Relaxed surfaces of CaCoSi (P4/nmm)

Miller indices refer to the conventional cell with roughly a = 4.0 Å, c = 6.7 Å. A slab's termination, or an adsorbate's site, needn't be the most stable one. Unless it was free, the lattice is the bulk crystal's, which may come from another functional.

A (311) slab (20 Ca, 20 Co and 20 Si atoms, net moment 0.4 μB), relaxed in r2SCAN:
60
Lattice="7.8211 0 0 1.6009 11.0715 0 0 0 27.6446" pbc="T T F"
Ca 6.66 6.453 7.649
Co 7.217 2.015 7.809
Si 1.19 0.667 7.923
Ca 8.131 10.235 8.347
Si 4.221 4.966 8.555
Ca 1.42 3.559 8.872
Co 6.141 4.017 9.024
Co 3.255 9.861 8.994
Si 5.136 8.579 9.177
Ca 2.428 7.128 9.471
Si 6.294 1.908 9.825
Ca 3.475 0.421 10.132
Co 0.501 0.916 10.137
Co 5.205 6.397 10.078
Si 7.247 5.366 10.451
Si 2.199 9.851 10.954
Co 7.353 3.248 11.347
Ca 4.409 3.765 11.25
Co 4.23 8.784 11.278
Ca 7.155 8.219 11.421
Si 1.54 2.191 11.727
Si 4.298 6.642 12.17
Ca 6.547 0.59 12.422
Co 1.641 0.046 12.576
Co 6.33 5.563 12.571
Ca 1.413 5.042 12.739
Si 5.221 10.026 12.944
Si 6.45 3.425 13.443
Ca 2.431 8.494 13.593
Co 0.637 2.375 13.841
Co 5.311 7.886 13.803
Ca 3.518 1.767 14.052
Si 7.32 6.836 14.201
Si 0.727 0.235 14.701
Ca 4.535 5.219 14.905
Co 7.439 4.698 15.074
Co 4.307 10.214 15.069
Ca 7.223 9.67 15.222
Si 1.65 3.619 15.475
Si 4.408 8.07 15.917
Ca 6.614 2.042 16.224
Co 6.417 7.013 16.298
Co 1.718 1.477 16.366
Ca 1.54 6.496 16.394
Si 3.749 0.41 16.691
Si 6.523 4.895 17.193
Co 5.447 9.345 17.507
Ca 2.473 9.839 17.513
Co 0.743 3.863 17.567
Si 7.476 8.353 17.82
Ca 3.52 3.133 18.173
Si 0.812 1.682 18.468
Co 7.628 6.244 18.62
Co 2.693 0.4 18.651
Ca 4.528 6.701 18.773
Si 1.727 5.295 19.089
Ca 5.639 0.026 19.297
Si 4.758 9.594 19.722
Co 6.553 8.246 19.836
Ca 7.109 3.807 19.996

A (111) slab (12 Ca, 12 Co and 12 Si atoms), relaxed in r2SCAN:
36
Lattice="5.6555 0 0 -2.8278 7.292 0 0 0 30.038" pbc="T T F"
Si 4.242 0.012 7.717
Ca 1.414 0.727 7.668
Co 0.108 5.704 8.645
Co 2.72 5.704 8.645
Ca 4.242 3.131 8.653
Si 1.414 3.974 9.27
Si -1.414 6.106 10.239
Ca 1.414 7.095 10.694
Co 0.001 4.434 11.026
Co 2.827 4.434 11.026
Ca 1.414 1.89 11.462
Si 4.242 2.839 11.893
Si 1.414 4.879 12.786
Ca -1.414 5.842 13.235
Co -0.002 3.29 13.667
Co 2.829 3.29 13.667
Ca 4.242 0.763 14.194
Si 1.414 1.71 14.587
Si -1.414 3.733 15.451
Ca 1.414 4.68 15.844
Co 0.002 2.153 16.371
Co 2.826 2.153 16.371
Ca -1.414 6.893 16.804
Si 4.242 0.564 17.252
Si 1.414 2.604 18.145
Ca 4.242 3.553 18.576
Co -0.001 1.009 19.012
Co 2.829 1.009 19.012
Ca 1.414 5.64 19.344
Si -1.414 6.629 19.799
Si 4.242 1.469 20.768
Ca 1.414 2.312 21.385
Co 0.108 7.031 21.393
Co 2.72 7.031 21.393
Si 1.414 5.431 22.321
Ca -1.414 4.716 22.37
